Relaxed structures from a DFT study of As on In's site at the antiphase boundary on (110) in InP (F-43m)

They can include metastable forms and reference structures, such as a clean host or a free molecule. Learned potentials proposed many of the starting structures, and made any amorphous part.

A guest at one site (AsIn95P96), relaxed in r2SCAN:
192
Lattice="0 11.8138 0 -12.5304 0 0 0 0 33.4291" pbc="T T T"
P -8.361 4.771 1.009
P -4.169 4.77 1.009
P 0 4.769 1.019
P -8.356 10.67 1.004
P -4.174 10.67 1.004
In -10.445 3.288 1.094
In -6.265 3.301 1.084
In -2.085 3.288 1.093
In -10.449 9.199 1.097
In -6.265 9.199 1.074
In -2.08 9.199 1.097
P 0 10.688 1.076
In -8.349 0.338 3.08
In -4.181 0.338 3.08
In 0.001 6.226 3.117
In -8.367 6.263 3.08
In -4.163 6.263 3.08
In 0 0.352 3.175
P -10.434 1.812 3.194
P -6.265 1.818 3.175
P -2.095 1.812 3.193
P -10.462 7.738 3.206
P -6.265 7.716 3.163
P -2.068 7.738 3.206
P -8.355 4.785 5.145
P -4.174 4.785 5.145
P 0.001 4.723 5.18
P -8.338 10.679 5.155
P -4.192 10.679 5.154
In -10.411 3.28 5.306
In -6.265 3.327 5.258
In -2.117 3.28 5.305
In -10.421 9.222 5.317
In -6.265 9.196 5.257
In -2.109 9.221 5.317
P 0 10.709 5.317
As 0 0.368 7.233
P -6.264 1.763 7.341
In -8.346 6.093 7.33
In -4.184 6.093 7.33
In 0 6.074 7.345
In -8.245 0.152 7.355
In -4.284 0.151 7.354
P -10.255 1.689 7.364
P -2.273 1.687 7.363
P -10.441 7.62 7.354
P -6.265 7.631 7.354
P -2.088 7.619 7.354
In 0 10.226 9.195
P -10.406 2.679 9.315
P -6.265 2.703 9.342
P -2.123 2.678 9.315
In 0.001 4.176 9.341
P -10.459 8.65 9.315
P -2.071 8.649 9.315
In -8.349 4.24 9.354
In -4.18 4.24 9.354
P -6.265 8.573 9.362
In -8.327 10.128 9.379
In -4.202 10.128 9.379
In -10.43 1.131 11.411
In -6.265 1.123 11.426
In -2.099 1.131 11.411
In -10.457 7.046 11.401
In -6.264 7.008 11.445
In -2.072 7.045 11.402
P 0.001 11.487 11.433
P -8.368 5.571 11.536
P -4.16 5.57 11.536
P 0.001 5.551 11.506
P -8.351 11.469 11.547
P -4.178 11.469 11.547
P -10.445 2.618 13.51
P -6.265 2.629 13.514
P -2.084 2.618 13.51
P -10.446 8.529 13.504
P -6.265 8.524 13.524
P -2.083 8.529 13.504
In 0.001 10.011 13.536
In -8.36 4.097 13.61
In -4.169 4.097 13.61
In 0.001 4.101 13.6
In -8.353 9.997 13.62
In -4.176 9.997 13.62
In -10.444 1.144 15.607
In -6.265 1.15 15.611
In -2.085 1.144 15.607
In -6.265 7.049 15.62
In -10.446 7.057 15.607
In -2.083 7.057 15.607
P 0.001 11.476 15.642
P -8.358 5.579 15.689
P -4.171 5.579 15.689
P 0.001 5.576 15.684
P -8.353 11.485 15.693
P -4.176 11.485 15.693
P -10.443 2.621 17.702
P -6.265 2.627 17.705
P -2.086 2.621 17.702
P -10.442 8.533 17.701
P -6.265 8.531 17.709
P -2.088 8.533 17.701
In -8.356 4.1 17.781
In -4.173 4.1 17.781
In 0.001 4.1 17.779
In -8.352 10.008 17.784
In -4.177 10.008 17.784
In 0.001 10.011 17.753
In -10.443 1.144 19.783
In -6.265 1.147 19.784
In -2.086 1.144 19.783
In -6.265 7.049 19.787
In -10.443 7.054 19.782
In -2.086 7.054 19.782
P -8.355 5.576 19.881
P -4.174 5.576 19.881
P 0.001 5.576 19.879
P -8.353 11.484 19.883
P -4.176 11.484 19.883
P 0.001 11.479 19.864
P -10.443 2.614 21.863
P -6.265 2.617 21.863
P -2.086 2.614 21.863
P -10.442 8.524 21.862
P -6.265 8.522 21.865
P -2.087 8.524 21.862
In -8.355 4.083 21.978
In -4.175 4.083 21.978
In 0.001 4.084 21.977
In -8.353 9.991 21.979
In -4.177 9.991 21.979
In 0.001 9.993 21.971
In -10.442 1.293 24.047
In -6.265 1.293 24.047
In -2.087 1.293 24.047
In -10.442 7.2 24.047
In -6.265 7.198 24.047
In -2.087 7.2 24.047
P -8.354 5.66 24.068
P -4.175 5.66 24.068
P 0.001 5.661 24.068
P -8.353 11.568 24.068
P -4.176 11.568 24.068
P 0.001 11.567 24.069
In -10.443 3.145 26.083
In -6.265 3.147 26.082
In -2.087 3.145 26.083
P -8.354 4.685 26.062
P -4.175 4.685 26.062
P 0 4.686 26.063
In -10.442 9.053 26.083
In -6.265 9.052 26.081
In -2.088 9.053 26.083
P -8.353 10.592 26.062
P -4.176 10.592 26.062
P 0 10.591 26.065
In -8.353 0.355 28.15
In -4.177 0.355 28.15
In 0 0.352 28.163
In -8.355 6.263 28.151
In -4.174 6.263 28.151
In 0 6.263 28.153
P -10.442 1.821 28.267
P -6.265 1.824 28.265
P -2.087 1.821 28.267
P -10.443 7.732 28.269
P -6.265 7.728 28.264
P -2.087 7.732 28.269
P -8.356 4.768 30.247
P -4.173 4.768 30.247
P -8.353 10.676 30.247
P -4.176 10.676 30.247
In -10.444 3.291 30.347
In -6.265 3.296 30.343
In -2.085 3.291 30.347
P 0 4.77 30.252
In -10.443 9.203 30.349
In -6.265 9.2 30.341
In -2.086 9.203 30.349
P 0 10.681 30.274
In -8.353 0.339 32.345
In -4.177 0.339 32.345
In -8.357 6.245 32.345
In -4.172 6.245 32.345
In 0 0.336 32.386
P -10.442 1.813 32.429
P -6.265 1.817 32.423
P -2.088 1.813 32.429
In 0 6.243 32.352
P -10.445 7.724 32.431
P -6.265 7.716 32.416
P -2.085 7.724 32.431

A guest at one site (AsIn95P96), relaxed in r2SCAN:
192
Lattice="0 11.8138 0 -12.5304 0 0 0 0 33.4291" pbc="T T T"
In -10.442 3.366 0.941
P -8.337 4.8 0.95
P -4.177 4.795 0.998
P -0.016 4.8 0.95
P -12.524 10.718 1.012
P -8.36 10.718 1.012
P -4.177 10.687 0.999
In -6.258 3.31 1.064
In -2.096 3.31 1.064
In -10.442 9.238 1.058
In -6.274 9.223 1.088
In -2.079 9.223 1.088
In -12.509 6.282 3.02
In -8.375 6.282 3.02
In -4.177 0.335 3.089
In -12.511 0.396 3.093
In -8.373 0.396 3.093
P -10.442 1.954 3.055
In -4.177 6.259 3.091
P -6.26 1.827 3.158
P -2.094 1.827 3.158
P -6.274 7.732 3.181
P -2.08 7.732 3.181
P -10.442 7.77 3.156
P -12.405 4.734 5.048
P -8.479 4.734 5.048
As -10.442 3.27 5.137
P -4.177 4.749 5.147
P -12.514 10.734 5.175
P -8.37 10.734 5.175
P -4.177 10.667 5.161
In -6.307 3.288 5.268
In -2.047 3.287 5.268
In -10.442 9.243 5.273
In -6.295 9.229 5.284
In -2.058 9.229 5.284
In -4.177 0.194 7.338
In -12.466 6.011 7.315
In -8.418 6.011 7.315
In -4.177 6.079 7.326
P -10.442 7.628 7.339
P -6.3 7.575 7.324
P -2.053 7.575 7.324
In -12.478 0.204 7.401
In -8.406 0.204 7.401
P -6.284 1.716 7.363
P -2.07 1.715 7.363
P -10.442 1.759 7.554
P -6.268 8.549 9.326
P -2.085 8.549 9.326
P -10.442 8.582 9.344
In -4.177 10.101 9.338
P -6.268 2.698 9.353
P -2.085 2.698 9.353
In -12.492 4.194 9.404
In -8.392 4.194 9.405
In -4.177 4.233 9.373
In -8.341 10.108 9.37
In -0.013 10.108 9.37
P -10.442 2.636 9.554
In -6.268 1.097 11.429
In -2.086 1.097 11.429
In -10.442 7.015 11.442
In -6.258 7.01 11.44
In -2.096 7.01 11.44
P -4.177 11.438 11.523
In -10.442 1.071 11.573
P -4.177 5.54 11.56
P -8.349 5.558 11.561
P -0.004 5.558 11.561
P -8.345 11.429 11.563
P -0.008 11.429 11.563
P -6.266 2.596 13.526
P -2.087 2.596 13.525
P -10.442 8.513 13.535
P -6.256 8.506 13.534
P -2.097 8.506 13.534
P -10.442 2.611 13.615
In -8.35 4.078 13.635
In -4.177 4.066 13.631
In -0.004 4.078 13.635
In -8.344 9.975 13.642
In -4.177 9.991 13.619
In -0.01 9.975 13.642
In -6.268 1.13 15.627
In -2.085 1.13 15.627
In -10.442 7.037 15.627
In -6.259 7.036 15.63
In -2.095 7.036 15.63
In -10.442 1.128 15.683
P -8.35 5.567 15.708
P -4.177 5.554 15.705
P -0.004 5.567 15.708
P -8.353 11.467 15.714
P -4.177 11.473 15.698
P -0.001 11.467 15.714
P -6.266 2.615 17.716
P -2.087 2.615 17.716
P -10.442 8.521 17.717
P -6.261 8.521 17.717
P -2.092 8.521 17.717
P -10.442 2.622 17.751
In -8.351 4.093 17.799
In -4.177 4.086 17.797
In -0.002 4.093 17.799
In -8.351 9.992 17.801
In -4.177 10 17.79
In -0.002 9.992 17.801
In -10.442 1.135 19.812
In -6.266 1.138 19.792
In -2.087 1.138 19.792
In -10.442 7.045 19.793
In -6.262 7.046 19.794
In -2.091 7.046 19.794
P -8.352 5.575 19.891
P -4.177 5.57 19.89
P -0.002 5.575 19.891
P -8.353 11.477 19.893
P -4.177 11.481 19.885
P -0.001 11.477 19.893
P -10.442 2.619 21.874
P -6.266 2.616 21.865
P -2.088 2.616 21.865
P -10.442 8.525 21.865
P -6.263 8.524 21.866
P -2.091 8.524 21.866
In -8.353 4.083 21.982
In -4.177 4.081 21.984
In -0.001 4.083 21.982
In -8.352 9.987 21.985
In -4.177 9.992 21.98
In -0.002 9.987 21.985
In -10.442 1.292 24.047
In -6.266 1.296 24.045
In -2.087 1.296 24.045
In -10.442 7.204 24.044
In -6.263 7.203 24.045
In -2.09 7.203 24.045
P -8.352 5.669 24.061
P -4.177 5.665 24.066
P -0.001 5.669 24.061
P -8.353 11.571 24.067
P -4.177 11.575 24.064
P -0.001 11.571 24.067
In -10.442 3.159 26.061
In -6.266 3.156 26.073
In -2.087 3.156 26.073
P -8.353 4.695 26.053
P -4.177 4.691 26.059
P 0 4.695 26.053
In -10.442 9.062 26.074
In -6.263 9.062 26.074
In -2.091 9.062 26.074
P -8.352 10.597 26.06
P -4.177 10.602 26.057
P -0.001 10.597 26.06
In -8.351 0.369 28.138
In -4.177 0.373 28.136
In -0.002 0.369 28.138
In -8.351 6.28 28.129
In -4.177 6.275 28.14
In -0.002 6.28 28.129
P -10.442 1.832 28.235
P -6.265 1.838 28.257
P -2.089 1.838 28.257
P -10.442 7.742 28.256
P -6.263 7.743 28.257
P -2.091 7.743 28.257
P -8.351 4.788 30.221
P -4.177 4.792 30.243
P -0.002 4.788 30.221
P -8.351 10.692 30.235
P -4.177 10.699 30.233
P -0.002 10.692 30.235
In -10.442 3.317 30.291
In -6.262 3.314 30.329
In -2.091 3.314 30.329
In -10.442 9.223 30.325
In -6.261 9.223 30.327
In -2.093 9.223 30.327
In -8.347 0.356 32.329
In -4.177 0.352 32.335
In -0.006 0.356 32.329
P -10.442 1.822 32.35
In -8.344 6.284 32.3
In -4.177 6.275 32.337
In -0.009 6.284 32.3
P -6.262 1.832 32.406
P -2.092 1.832 32.406
P -10.442 7.747 32.404
P -6.262 7.758 32.412
P -2.091 7.758 32.412

A guest at one site (AsIn95P96), relaxed in r2SCAN:
192
Lattice="0 11.8138 0 -12.5304 0 0 0 0 33.4291" pbc="T T T"
P 0.001 4.747 1.007
P -8.357 4.753 1.001
P -4.173 4.753 1.001
P 0 10.614 1.006
P -8.355 10.663 1.002
P -4.174 10.662 1.002
In -10.442 3.268 1.098
In -6.265 3.284 1.076
In -2.087 3.268 1.098
In -10.433 9.169 1.069
In -6.265 9.19 1.074
In -2.097 9.169 1.069
As 0.001 0.36 3.047
In -8.345 0.335 3.077
In -4.185 0.335 3.077
In -8.349 6.238 3.075
In -4.181 6.238 3.075
In 0.001 6.237 3.075
P -10.419 1.811 3.211
P -6.265 1.813 3.171
P -2.11 1.811 3.211
P -10.441 7.709 3.173
P -6.265 7.718 3.174
P -2.089 7.709 3.173
P 0.001 10.749 5.065
P -8.343 4.784 5.161
P -4.186 4.784 5.161
P 0.001 4.776 5.156
In -10.443 9.24 5.236
In -2.086 9.24 5.236
P -8.346 10.687 5.156
P -4.183 10.687 5.156
In -10.431 3.326 5.281
In -6.265 3.306 5.265
In -2.098 3.326 5.281
In -6.265 9.21 5.27
In -8.351 0.2 7.336
In -4.178 0.2 7.336
In 0.001 0.216 7.293
In -8.358 6.122 7.332
In -4.171 6.122 7.332
In 0.001 6.115 7.328
P -10.449 7.663 7.336
P -2.08 7.663 7.336
P -10.435 1.744 7.356
P -6.265 1.738 7.354
P -2.094 1.744 7.356
P -6.265 7.649 7.364
P -10.444 2.718 9.348
P -6.265 2.724 9.341
P -2.085 2.718 9.348
P -10.444 8.627 9.335
P -2.086 8.627 9.335
In 0.001 10.163 9.332
In -8.357 4.26 9.362
In -4.172 4.26 9.362
In 0.001 4.26 9.362
P -6.265 8.63 9.353
In -8.354 10.164 9.369
In -4.175 10.164 9.369
In -10.442 1.14 11.431
In -6.265 1.144 11.428
In -2.087 1.14 11.431
In -10.442 7.048 11.426
In -6.265 7.047 11.434
In -2.087 7.049 11.426
P -8.354 5.581 11.545
P -4.175 5.581 11.545
P 0.001 5.581 11.545
P -8.353 11.49 11.548
P -4.177 11.49 11.548
P 0.001 11.485 11.523
P -10.442 2.632 13.526
P -6.265 2.634 13.525
P -2.087 2.632 13.526
P -10.441 8.541 13.522
P -6.265 8.54 13.528
P -2.088 8.541 13.522
In -8.354 4.107 13.621
In -4.175 4.107 13.621
In 0.001 4.108 13.622
In -8.353 10.014 13.623
In -4.177 10.014 13.623
In 0.001 10.016 13.607
In -10.442 1.154 15.622
In -6.265 1.155 15.621
In -2.087 1.154 15.622
In -10.442 7.063 15.619
In -6.265 7.061 15.623
In -2.088 7.063 15.619
P -8.354 5.586 15.699
P -4.175 5.586 15.699
P 0 5.587 15.699
P -8.353 11.493 15.7
P -4.176 11.493 15.7
P 0 11.491 15.691
P -10.442 2.63 17.714
P -6.265 2.631 17.713
P -2.087 2.63 17.714
P -10.442 8.537 17.712
P -6.265 8.537 17.715
P -2.088 8.537 17.712
In -8.354 4.105 17.79
In -4.176 4.105 17.79
In 0 4.106 17.79
In -8.353 10.012 17.791
In -4.177 10.012 17.791
In 0 10.013 17.784
In -10.442 1.146 19.791
In -6.265 1.146 19.789
In -2.088 1.146 19.791
In -10.442 7.053 19.789
In -6.265 7.053 19.791
In -2.088 7.053 19.789
P -8.354 5.578 19.888
P -4.176 5.578 19.888
P 0 5.578 19.888
P -8.353 11.485 19.888
P -4.176 11.485 19.888
P 0 11.485 19.884
P -10.442 2.614 21.869
P -6.265 2.615 21.867
P -2.088 2.614 21.869
P -10.442 8.522 21.867
P -6.265 8.521 21.869
P -2.088 8.522 21.867
In -8.354 4.081 21.982
In -4.176 4.081 21.982
In 0 4.081 21.982
In -8.353 9.988 21.982
In -4.176 9.988 21.982
In 0 9.988 21.98
In -6.265 1.287 24.048
In -10.442 7.193 24.048
In -6.265 7.193 24.049
In -2.088 7.193 24.048
In -10.442 1.287 24.05
In -2.088 1.287 24.051
P -8.354 5.655 24.069
P -4.176 5.655 24.069
P 0 5.655 24.07
P -8.353 11.562 24.07
P -4.176 11.562 24.07
P 0 11.563 24.069
In -10.442 3.138 26.086
In -6.265 3.139 26.081
In -2.088 3.138 26.086
P -8.354 4.677 26.061
P -4.176 4.677 26.061
P 0 4.676 26.062
In -10.443 9.045 26.081
In -6.265 9.044 26.084
In -2.087 9.045 26.081
P -8.354 10.581 26.06
P -4.176 10.581 26.06
P 0 10.584 26.061
In -8.355 0.342 28.148
In -4.175 0.342 28.148
In -8.354 6.25 28.15
In -4.175 6.25 28.15
In 0 0.342 28.152
In 0 6.251 28.151
P -10.442 1.81 28.266
P -6.265 1.806 28.257
P -2.088 1.81 28.266
P -10.442 7.718 28.262
P -6.265 7.716 28.264
P -2.087 7.718 28.262
P -8.353 4.747 30.239
P -4.177 4.747 30.239
P 0 4.752 30.244
P -8.354 10.662 30.243
P -4.175 10.662 30.243
In -10.444 3.275 30.348
In -6.265 3.274 30.334
In -2.085 3.275 30.348
In -10.444 9.188 30.34
In -6.265 9.189 30.341
In -2.086 9.188 30.34
P 0 10.665 30.251
In -8.354 0.325 32.34
In -4.176 0.325 32.34
In -8.349 6.223 32.333
In -4.18 6.223 32.333
In 0 6.227 32.342
In 0.001 0.31 32.364
P -10.445 1.795 32.43
P -6.265 1.8 32.417
P -2.084 1.795 32.43
P -10.436 7.695 32.407
P -6.265 7.705 32.416
P -2.093 7.695 32.407

A guest at one site (AsIn95P96), relaxed in r2SCAN:
192
Lattice="0 11.8138 0 -12.5304 0 0 0 0 33.4291" pbc="T T T"
P -12.505 4.756 0.968
P -8.378 4.755 0.968
P -4.176 4.758 0.997
P -12.528 10.676 1.003
P -8.355 10.676 1.003
P -4.176 10.67 0.999
As -10.442 3.286 1.072
In -6.274 3.283 1.076
In -2.079 3.284 1.076
In -10.441 9.199 1.077
In -6.267 9.195 1.078
In -2.085 9.195 1.078
In -12.528 0.328 3.094
In -8.355 0.328 3.094
In -4.176 0.337 3.077
In -12.517 6.227 3.067
In -8.366 6.227 3.067
In -4.176 6.241 3.072
P -10.441 1.782 3.222
P -6.268 1.809 3.174
P -2.084 1.809 3.174
P -10.442 7.717 3.168
P -6.272 7.705 3.165
P -2.081 7.705 3.165
P -12.527 4.764 5.149
P -8.356 4.764 5.149
P -4.176 10.668 5.147
P -4.176 4.77 5.15
P -8.346 10.661 5.162
P -0.006 10.661 5.162
In -10.441 3.293 5.284
In -6.264 3.303 5.269
In -2.089 3.303 5.269
In -10.441 9.207 5.271
In -6.262 9.194 5.269
In -2.09 9.194 5.269
In -12.527 0.186 7.335
In -8.356 0.186 7.335
In -4.176 0.181 7.329
In -12.529 6.088 7.332
In -8.354 6.088 7.332
In -4.176 6.084 7.338
P -10.441 1.725 7.369
P -6.265 1.721 7.353
P -2.088 1.721 7.353
P -10.441 7.627 7.355
P -6.263 7.622 7.358
P -2.09 7.622 7.358
P -6.266 2.698 9.346
P -2.087 2.697 9.346
P -10.441 8.607 9.345
P -6.265 8.606 9.347
P -2.088 8.606 9.347
P -10.441 2.697 9.364
In -12.528 4.235 9.367
In -8.355 4.235 9.368
In -4.176 4.232 9.369
In -8.353 10.146 9.367
In -4.176 10.144 9.364
In 0 10.146 9.367
In -10.441 1.121 11.443
In -6.266 1.122 11.432
In -2.087 1.122 11.432
In -10.441 7.031 11.432
In -6.264 7.031 11.433
In -2.089 7.031 11.433
P -8.352 5.566 11.546
P -4.176 5.564 11.547
P 0 5.566 11.546
P -8.353 11.469 11.55
P -4.176 11.471 11.545
P 0 11.469 11.55
P -10.442 2.621 13.533
P -6.265 2.62 13.525
P -2.088 2.62 13.525
P -10.442 8.527 13.527
P -6.264 8.527 13.527
P -2.089 8.527 13.527
In -8.353 4.095 13.623
In -4.176 4.094 13.624
In 0 4.095 13.623
In -8.353 10 13.626
In -4.176 10.002 13.623
In 0 10 13.626
In -10.442 1.146 15.627
In -6.265 1.147 15.622
In -2.088 1.147 15.622
In -10.442 7.053 15.623
In -6.264 7.053 15.624
In -2.088 7.053 15.624
P -8.353 5.578 15.7
P -4.176 5.577 15.7
P 0 5.578 15.7
P -8.353 11.485 15.701
P -4.176 11.486 15.699
P 0 11.485 15.701
P -10.442 2.627 17.716
P -6.265 2.627 17.713
P -2.088 2.627 17.713
P -10.442 8.534 17.713
P -6.264 8.534 17.713
P -2.088 8.534 17.713
In -8.353 4.102 17.791
In -4.176 4.101 17.791
In 0 4.102 17.791
In -8.353 10.009 17.792
In -4.176 10.009 17.79
In 0 10.009 17.792
In -10.442 1.146 19.791
In -6.265 1.147 19.79
In -2.088 1.147 19.79
In -10.442 7.054 19.79
In -6.264 7.054 19.79
In -2.088 7.054 19.79
P -8.353 5.58 19.887
P -4.176 5.58 19.887
P 0 5.58 19.887
P -8.353 11.487 19.888
P -4.176 11.487 19.886
P 0 11.487 19.888
P -10.442 2.62 21.866
P -6.265 2.621 21.865
P -2.088 2.621 21.865
P -10.442 8.528 21.866
P -6.264 8.528 21.866
P -2.088 8.528 21.866
In -8.353 4.086 21.98
In -4.176 4.087 21.981
In 0.001 4.086 21.98
In -8.353 9.994 21.982
In -4.176 9.994 21.98
In 0 9.994 21.982
In -10.442 1.297 24.048
In -6.265 1.297 24.046
In -2.088 1.297 24.046
In -10.442 7.204 24.046
In -6.265 7.204 24.046
In -2.088 7.204 24.046
P -8.353 5.666 24.065
P -4.176 5.666 24.067
P 0.001 5.666 24.065
P -8.353 11.573 24.068
P -4.176 11.574 24.066
P 0 11.573 24.068
In -10.441 3.152 26.079
In -6.264 3.153 26.077
In -2.088 3.153 26.077
P -8.353 4.691 26.057
P -4.176 4.691 26.06
P 0 4.691 26.057
In -10.442 9.059 26.078
In -6.265 9.059 26.078
In -2.088 9.059 26.078
P -8.353 10.596 26.061
P -4.176 10.596 26.057
P 0 10.596 26.061
In -8.354 0.361 28.147
In -4.176 0.361 28.142
In 0.001 0.361 28.147
In -8.352 6.273 28.137
In -4.176 6.272 28.145
In -0.001 6.273 28.137
P -10.442 1.827 28.261
P -6.265 1.826 28.257
P -2.088 1.826 28.257
P -10.442 7.737 28.261
P -6.265 7.739 28.261
P -2.088 7.739 28.261
P -8.348 4.775 30.229
P -4.176 4.774 30.238
P -0.005 4.775 30.229
P -12.527 10.69 30.249
P -8.356 10.689 30.249
P -4.176 10.682 30.237
In -10.441 3.315 30.326
In -6.262 3.297 30.332
In -2.091 3.297 30.332
In -10.441 9.212 30.336
In -6.266 9.211 30.339
In -2.086 9.211 30.339
In -4.176 0.335 32.338
In -4.176 6.244 32.34
In -12.529 6.255 32.319
In -8.354 6.255 32.319
In -12.528 0.352 32.351
In -8.355 0.352 32.351
P -6.262 1.816 32.41
P -2.09 1.816 32.41
P -10.441 1.855 32.425
P -10.442 7.728 32.41
P -6.263 7.724 32.412
P -2.09 7.724 32.412
